Relaxed crystal structures

Zn16AuSi15O48 (P1), relaxed in r2SCAN:
{"group": "P1", "cell": {"a": 10.609, "b": 9.898, "c": 10.717, "alpha": 68.13, "beta": 59.11, "gamma": 78.35}, "sites": [["Zn", "1a", 0.4839, 0.75, 0.383], ["Zn", "1a", 0.5083, 0.2387, 0.5996], ["Zn", "1a", 0.3775, 0.7515, 0.6905], ["Zn", "1a", 0.6668, 0.2741, 0.2781], ["Zn", "1a", 1.001, 0.2508, 0.6073], ["Zn", "1a", 0.0302, 0.7607, 0.8587], ["Zn", "1a", 0.8792, 0.2567, 0.9199], ["Zn", "1a", 0.141, 0.7513, 0.5514], ["Zn", "1a", 0.503, 0.7509, 0.8736], ["Zn", "1a", 0.5324, 0.2686, 0.086], ["Zn", "1a", 0.3668, 0.752, 0.1888], ["Zn", "1a", 0.6475, 0.2463, 0.7824], ["Zn", "1a", 1.002, 0.2428, 0.1093], ["Zn", "1a", 0.0237, 0.7532, 0.3575], ["Zn", "1a", 0.8657, 0.2521, 0.4289], ["Zn", "1a", 0.1539, 0.7473, 0.0465], ["Au", "1a", 0.3443, 0.0642, 0.4569], ["Si", "1a", 0.681, 0.9508, 0.5301], ["Si", "1a", 0.8452, 0.9493, 0.1955], ["Si", "1a", 0.1912, 0.0572, 0.7836], ["Si", "1a", 0.8459, 0.5506, 0.676], ["Si", "1a", 0.1745, 0.4523, 0.7977], ["Si", "1a", 0.3448, 0.4563, 0.4604], ["Si", "1a", 0.6813, 0.5564, 0.0091], ["Si", "1a", 0.3464, 0.0521, 0.9436], ["Si", "1a", 0.6709, 0.9503, 0.0377], ["Si", "1a", 0.8401, 0.9515, 0.703], ["Si", "1a", 0.1775, 0.0508, 0.2684], ["Si", "1a", 0.8502, 0.5529, 0.175], ["Si", "1a", 0.1753, 0.4513, 0.2961], ["Si", "1a", 0.3488, 0.4552, 0.9571], ["Si", "1a", 0.674, 0.5465, 0.5134], ["O", "1a", 0.3554, 0.0966, 0.6288], ["O", "1a", 0.727, 0.9035, 0.3802], ["O", "1a", 0.7939, 0.9012, 0.0971], ["O", "1a", 0.2084, 0.1022, 0.9065], ["O", "1a", 0.8523, 0.1269, 0.1276], ["O", "1a", 0.1736, 0.8807, 0.8426], ["O", "1a", 0.3115, 0.8549, 0.5362], ["O", "1a", 0.6765, 0.129, 0.4693], ["O", "1a", 0.4861, 0.2094, 0.2948], ["O", "1a", 0.5359, 0.8594, 0.6695], ["O", "1a", 0.5089, 0.3905, 0.4149], ["O", "1a", 0.5158, 0.6289, 0.5515], ["O", "1a", 0.7682, 0.6124, 0.8215], ["O", "1a", 0.259, 0.397, 0.6482], ["O", "1a", 0.2583, 0.398, 0.4009], ["O", "1a", 0.7575, 0.611, 0.0804], ["O", "1a", 0.3392, 0.6334, 0.3989], ["O", "1a", 0.6899, 0.3791, 0.0645], ["O", "1a", 0.8535, 0.3733, 0.7388], ["O", "1a", 0.1624, 0.6275, 0.7383], ["O", "1a", 1.0022, 0.6302, 0.5547], ["O", "1a", 0.0188, 0.3722, 0.9165], ["O", "1a", 0.9911, 0.8698, 0.6913], ["O", "1a", 0.0524, 0.1442, 0.7653], ["O", "1a", 0.3028, 0.102, 0.0884], ["O", "1a", 0.7181, 0.9027, 0.8873], ["O", "1a", 0.7981, 0.9048, 0.5971], ["O", "1a", 0.2259, 0.1158, 0.354], ["O", "1a", 0.846, 0.1297, 0.6405], ["O", "1a", 0.1719, 0.8736, 0.3348], ["O", "1a", 0.3548, 0.8747, -0.0023], ["O", "1a", 0.6632, 0.1281, 0.9785], ["O", "1a", 0.4941, 0.1334, 0.7995], ["O", "1a", 0.5205, 0.8694, 0.1808], ["O", "1a", 0.5112, 0.383, 0.9083], ["O", "1a", 0.5186, 0.6272, 0.0549], ["O", "1a", 0.7705, 0.6051, 0.326], ["O", "1a", 0.2625, 0.3991, 0.1444], ["O", "1a", 0.2682, 0.4005, 0.8906], ["O", "1a", 0.7498, 0.6003, 0.5861], ["O", "1a", 0.3472, 0.633, 0.8978], ["O", "1a", 0.6713, 0.3693, 0.5739], ["O", "1a", 0.8496, 0.3743, 0.2361], ["O", "1a", 0.1752, 0.6289, 0.2325], ["O", "1a", 1.0086, 0.6279, 0.0566], ["O", "1a", 0.0166, 0.3747, 0.4105], ["O", "1a", 0.9956, 0.8649, 0.1843], ["O", "1a", 0.023, 0.1308, 0.285]]}

Zn16IrSi15O48 (P1), relaxed in r2SCAN:
{"group": "P1", "cell": {"a": 10.542, "b": 9.884, "c": 10.779, "alpha": 67.73, "beta": 59.4, "gamma": 78.84}, "sites": [["Zn", "1a", 0.4839, 0.75, 0.383], ["Zn", "1a", 0.508, 0.2391, 0.6063], ["Zn", "1a", 0.3711, 0.7448, 0.6954], ["Zn", "1a", 0.6603, 0.2702, 0.2894], ["Zn", "1a", 0.9875, 0.2515, 0.6253], ["Zn", "1a", 0.0243, 0.7555, 0.8645], ["Zn", "1a", 0.8598, 0.2574, 0.9394], ["Zn", "1a", 0.138, 0.7495, 0.5562], ["Zn", "1a", 0.4948, 0.7495, 0.8793], ["Zn", "1a", 0.5061, 0.2426, 0.1167], ["Zn", "1a", 0.3647, 0.7469, 0.192], ["Zn", "1a", 0.6358, 0.2483, 0.7981], ["Zn", "1a", 0.9984, 0.2457, 0.1203], ["Zn", "1a", 0.021, 0.7534, 0.3651], ["Zn", "1a", 0.8613, 0.2487, 0.4396], ["Zn", "1a", 0.147, 0.7486, 0.0541], ["Ir", "1a", 0.3282, 0.0671, 0.471], ["Si", "1a", 0.6748, 0.9491, 0.5413], ["Si", "1a", 0.8402, 0.9486, 0.2083], ["Si", "1a", 0.1719, 0.0571, 0.7956], ["Si", "1a", 0.8372, 0.5507, 0.6879], ["Si", "1a", 0.1685, 0.452, 0.8027], ["Si", "1a", 0.3395, 0.4541, 0.4676], ["Si", "1a", 0.6722, 0.55, 0.0208], ["Si", "1a", 0.3375, 0.0483, 0.946], ["Si", "1a", 0.669, 0.9475, 0.0449], ["Si", "1a", 0.8377, 0.9491, 0.7113], ["Si", "1a", 0.183, 0.0548, 0.2675], ["Si", "1a", 0.8419, 0.5511, 0.1864], ["Si", "1a", 0.1694, 0.4502, 0.3036], ["Si", "1a", 0.3392, 0.451, 0.9676], ["Si", "1a", 0.6681, 0.5467, 0.5229], ["O", "1a", 0.3294, 0.1074, 0.6338], ["O", "1a", 0.7258, 0.9003, 0.3929], ["O", "1a", 0.7842, 0.8996, 0.1145], ["O", "1a", 0.1985, 0.1006, 0.9114], ["O", "1a", 0.8499, 0.1264, 0.1408], ["O", "1a", 0.1653, 0.8793, 0.8481], ["O", "1a", 0.3234, 0.8662, 0.5256], ["O", "1a", 0.6742, 0.1277, 0.4807], ["O", "1a", 0.4963, 0.1751, 0.3146], ["O", "1a", 0.5236, 0.8629, 0.6775], ["O", "1a", 0.5028, 0.3889, 0.4274], ["O", "1a", 0.5111, 0.6298, 0.5545], ["O", "1a", 0.766, 0.6084, 0.8336], ["O", "1a", 0.2431, 0.398, 0.6544], ["O", "1a", 0.2652, 0.393, 0.3967], ["O", "1a", 0.7442, 0.6046, 0.0971], ["O", "1a", 0.333, 0.6321, 0.4048], ["O", "1a", 0.6756, 0.3724, 0.0796], ["O", "1a", 0.8412, 0.3729, 0.7515], ["O", "1a", 0.1665, 0.63, 0.7397], ["O", "1a", 0.9954, 0.6293, 0.5636], ["O", "1a", 0.0103, 0.3753, 0.9265], ["O", "1a", 0.993, 0.8711, 0.6924], ["O", "1a", 0.0269, 0.1392, 0.7896], ["O", "1a", 0.2914, 0.1029, 0.0852], ["O", "1a", 0.723, 0.8974, 0.8963], ["O", "1a", 0.7883, 0.8987, 0.6134], ["O", "1a", 0.2913, 0.1133, 0.3031], ["O", "1a", 0.8407, 0.1273, 0.6483], ["O", "1a", 0.1659, 0.878, 0.3457], ["O", "1a", 0.3436, 0.87, 0.0045], ["O", "1a", 0.659, 0.1254, 0.9864], ["O", "1a", 0.489, 0.1276, 0.8048], ["O", "1a", 0.5162, 0.8642, 0.1823], ["O", "1a", 0.4972, 0.3727, 0.9324], ["O", "1a", 0.5119, 0.6254, 0.0589], ["O", "1a", 0.7685, 0.602, 0.3364], ["O", "1a", 0.2407, 0.4004, 0.1535], ["O", "1a", 0.2662, 0.3981, 0.8919], ["O", "1a", 0.7384, 0.6019, 0.6002], ["O", "1a", 0.3416, 0.6296, 0.9032], ["O", "1a", 0.6629, 0.369, 0.5886], ["O", "1a", 0.844, 0.3718, 0.2481], ["O", "1a", 0.1703, 0.6285, 0.2415], ["O", "1a", 1.0002, 0.6288, 0.0638], ["O", "1a", 0.0112, 0.3717, 0.4257], ["O", "1a", 0.9921, 0.8641, 0.1929], ["O", "1a", 0.0278, 0.1388, 0.2958]]}

Zn16NbSi15O48 (P1), relaxed in r2SCAN:
{"group": "P1", "cell": {"a": 10.608, "b": 9.824, "c": 10.686, "alpha": 68.29, "beta": 59.75, "gamma": 78.86}, "sites": [["Zn", "1a", 0.4839, 0.75, 0.383], ["Zn", "1a", 0.5075, 0.2388, 0.6093], ["Zn", "1a", 0.3667, 0.7385, 0.6946], ["Zn", "1a", 0.6575, 0.261, 0.2858], ["Zn", "1a", 0.9933, 0.2422, 0.6201], ["Zn", "1a", 0.0211, 0.7558, 0.8664], ["Zn", "1a", 0.8617, 0.2549, 0.9331], ["Zn", "1a", 0.14, 0.7482, 0.5548], ["Zn", "1a", 0.4879, 0.7526, 0.8803], ["Zn", "1a", 0.5276, 0.2616, 0.0927], ["Zn", "1a", 0.3628, 0.7475, 0.193], ["Zn", "1a", 0.6447, 0.2464, 0.789], ["Zn", "1a", 0.9928, 0.2439, 0.113], ["Zn", "1a", 0.0168, 0.747, 0.3663], ["Zn", "1a", 0.8612, 0.248, 0.4342], ["Zn", "1a", 0.1426, 0.7427, 0.057], ["Nb", "1a", 0.3271, 0.0727, 0.4667], ["Si", "1a", 0.6703, 0.9441, 0.5396], ["Si", "1a", 0.8355, 0.9449, 0.2063], ["Si", "1a", 0.1658, 0.0569, 0.8069], ["Si", "1a", 0.8396, 0.5476, 0.6836], ["Si", "1a", 0.1669, 0.4515, 0.8019], ["Si", "1a", 0.3396, 0.45, 0.4659], ["Si", "1a", 0.6736, 0.5546, 0.0148], ["Si", "1a", 0.3333, 0.0532, 0.9583], ["Si", "1a", 0.667, 0.946, 0.0413], ["Si", "1a", 0.835, 0.9449, 0.7082], ["Si", "1a", 0.1616, 0.05, 0.2816], ["Si", "1a", 0.8406, 0.5488, 0.1838], ["Si", "1a", 0.1693, 0.4446, 0.3025], ["Si", "1a", 0.3393, 0.4499, 0.9649], ["Si", "1a", 0.669, 0.5442, 0.5199], ["O", "1a", 0.3154, 0.1059, 0.6414], ["O", "1a", 0.7177, 0.8964, 0.3898], ["O", "1a", 0.7856, 0.8959, 0.1065], ["O", "1a", 0.1926, 0.1017, 0.9248], ["O", "1a", 0.8407, 0.1237, 0.1405], ["O", "1a", 0.1578, 0.8793, 0.8572], ["O", "1a", 0.3297, 0.8642, 0.5208], ["O", "1a", 0.6635, 0.1229, 0.4818], ["O", "1a", 0.4981, 0.1607, 0.2944], ["O", "1a", 0.5209, 0.8593, 0.6763], ["O", "1a", 0.4991, 0.377, 0.427], ["O", "1a", 0.5108, 0.622, 0.5552], ["O", "1a", 0.7677, 0.6087, 0.8286], ["O", "1a", 0.244, 0.3968, 0.6525], ["O", "1a", 0.2653, 0.3852, 0.3962], ["O", "1a", 0.7443, 0.6085, 0.0929], ["O", "1a", 0.3362, 0.6281, 0.4016], ["O", "1a", 0.6795, 0.3763, 0.0732], ["O", "1a", 0.8409, 0.3691, 0.7459], ["O", "1a", 0.1663, 0.6296, 0.7404], ["O", "1a", 0.9976, 0.6229, 0.5627], ["O", "1a", 0.009, 0.3772, 0.9208], ["O", "1a", 0.9875, 0.8656, 0.6949], ["O", "1a", 0.0227, 0.1385, 0.7966], ["O", "1a", 0.2923, 0.1014, 0.1046], ["O", "1a", 0.7165, 0.8959, 0.8918], ["O", "1a", 0.7875, 0.8959, 0.6068], ["O", "1a", 0.198, 0.1076, 0.3828], ["O", "1a", 0.8406, 0.124, 0.6443], ["O", "1a", 0.1612, 0.8713, 0.3455], ["O", "1a", 0.343, 0.8746, 0.0081], ["O", "1a", 0.6621, 0.1248, 0.9792], ["O", "1a", 0.4797, 0.1344, 0.8128], ["O", "1a", 0.516, 0.8658, 0.1808], ["O", "1a", 0.5007, 0.3792, 0.9193], ["O", "1a", 0.5129, 0.6264, 0.0545], ["O", "1a", 0.7669, 0.6016, 0.3337], ["O", "1a", 0.2485, 0.3918, 0.1517], ["O", "1a", 0.2626, 0.3949, 0.8933], ["O", "1a", 0.742, 0.601, 0.5943], ["O", "1a", 0.3358, 0.6291, 0.9054], ["O", "1a", 0.6672, 0.3656, 0.5815], ["O", "1a", 0.8394, 0.3695, 0.2452], ["O", "1a", 0.1703, 0.6234, 0.2403], ["O", "1a", 0.999, 0.6225, 0.0636], ["O", "1a", 0.0111, 0.3702, 0.4213], ["O", "1a", 0.9853, 0.8599, 0.1954], ["O", "1a", 0.0096, 0.127, 0.2908]]}

Zn16TaSi15O48 (P1), relaxed in r2SCAN:
{"group": "P1", "cell": {"a": 10.617, "b": 9.819, "c": 10.718, "alpha": 68.24, "beta": 59.39, "gamma": 78.53}, "sites": [["Zn", "1a", 0.4839, 0.75, 0.383], ["Zn", "1a", 0.5126, 0.2408, 0.6072], ["Zn", "1a", 0.3675, 0.7426, 0.6944], ["Zn", "1a", 0.6605, 0.2577, 0.2856], ["Zn", "1a", 1.0061, 0.2305, 0.6176], ["Zn", "1a", 0.024, 0.755, 0.8639], ["Zn", "1a", 0.8636, 0.2538, 0.9323], ["Zn", "1a", 0.1379, 0.7427, 0.5537], ["Zn", "1a", 0.4918, 0.7482, 0.8788], ["Zn", "1a", 0.5287, 0.2591, 0.0934], ["Zn", "1a", 0.3654, 0.746, 0.1912], ["Zn", "1a", 0.6518, 0.2449, 0.7861], ["Zn", "1a", 0.994, 0.2426, 0.1114], ["Zn", "1a", 0.0177, 0.7451, 0.3638], ["Zn", "1a", 0.8665, 0.2489, 0.4325], ["Zn", "1a", 0.1456, 0.739, 0.0551], ["Ta", "1a", 0.3192, 0.0783, 0.4671], ["Si", "1a", 0.6723, 0.943, 0.5397], ["Si", "1a", 0.8369, 0.9435, 0.2062], ["Si", "1a", 0.167, 0.0529, 0.8083], ["Si", "1a", 0.842, 0.5428, 0.6819], ["Si", "1a", 0.1699, 0.4508, 0.7992], ["Si", "1a", 0.3418, 0.4491, 0.4637], ["Si", "1a", 0.6766, 0.5512, 0.0139], ["Si", "1a", 0.3387, 0.0505, 0.9539], ["Si", "1a", 0.6688, 0.9438, 0.0418], ["Si", "1a", 0.837, 0.9435, 0.7076], ["Si", "1a", 0.1634, 0.047, 0.2764], ["Si", "1a", 0.8426, 0.5477, 0.1824], ["Si", "1a", 0.1719, 0.4431, 0.2998], ["Si", "1a", 0.3427, 0.4477, 0.9619], ["Si", "1a", 0.6703, 0.5446, 0.5186], ["O", "1a", 0.3142, 0.1053, 0.6399], ["O", "1a", 0.7211, 0.8938, 0.3905], ["O", "1a", 0.7858, 0.8937, 0.1085], ["O", "1a", 0.1972, 0.0987, 0.9225], ["O", "1a", 0.8396, 0.1226, 0.1426], ["O", "1a", 0.1646, 0.8748, 0.8537], ["O", "1a", 0.3341, 0.8728, 0.5182], ["O", "1a", 0.6657, 0.1218, 0.4807], ["O", "1a", 0.4937, 0.1605, 0.2991], ["O", "1a", 0.5226, 0.8586, 0.6766], ["O", "1a", 0.5018, 0.3765, 0.4255], ["O", "1a", 0.5119, 0.6242, 0.554], ["O", "1a", 0.7711, 0.6035, 0.8275], ["O", "1a", 0.2443, 0.3955, 0.6501], ["O", "1a", 0.2716, 0.3849, 0.3899], ["O", "1a", 0.7466, 0.6056, 0.0917], ["O", "1a", 0.3368, 0.6276, 0.4013], ["O", "1a", 0.6813, 0.3726, 0.0735], ["O", "1a", 0.8457, 0.3643, 0.7425], ["O", "1a", 0.17, 0.6295, 0.7359], ["O", "1a", 0.9991, 0.6201, 0.5595], ["O", "1a", 0.0117, 0.3769, 0.9197], ["O", "1a", 0.9906, 0.8637, 0.6921], ["O", "1a", 0.0183, 0.1296, 0.8088], ["O", "1a", 0.2952, 0.0991, 0.1004], ["O", "1a", 0.7203, 0.8938, 0.8919], ["O", "1a", 0.7888, 0.8942, 0.6076], ["O", "1a", 0.2035, 0.1066, 0.3726], ["O", "1a", 0.8429, 0.1227, 0.6438], ["O", "1a", 0.1628, 0.8684, 0.3432], ["O", "1a", 0.348, 0.8719, 0.0054], ["O", "1a", 0.6624, 0.1224, 0.9807], ["O", "1a", 0.4853, 0.1321, 0.8093], ["O", "1a", 0.5171, 0.8635, 0.1808], ["O", "1a", 0.5042, 0.3762, 0.9181], ["O", "1a", 0.5156, 0.6235, 0.0537], ["O", "1a", 0.7687, 0.6013, 0.3322], ["O", "1a", 0.2503, 0.3901, 0.1489], ["O", "1a", 0.2675, 0.3944, 0.8882], ["O", "1a", 0.7429, 0.5986, 0.5946], ["O", "1a", 0.339, 0.6269, 0.9037], ["O", "1a", 0.6688, 0.3658, 0.58], ["O", "1a", 0.8423, 0.3683, 0.2446], ["O", "1a", 0.173, 0.6219, 0.2379], ["O", "1a", 1.001, 0.6219, 0.0611], ["O", "1a", 0.0142, 0.3686, 0.4201], ["O", "1a", 0.9884, 0.859, 0.1921], ["O", "1a", 0.0105, 0.1243, 0.2886]]}
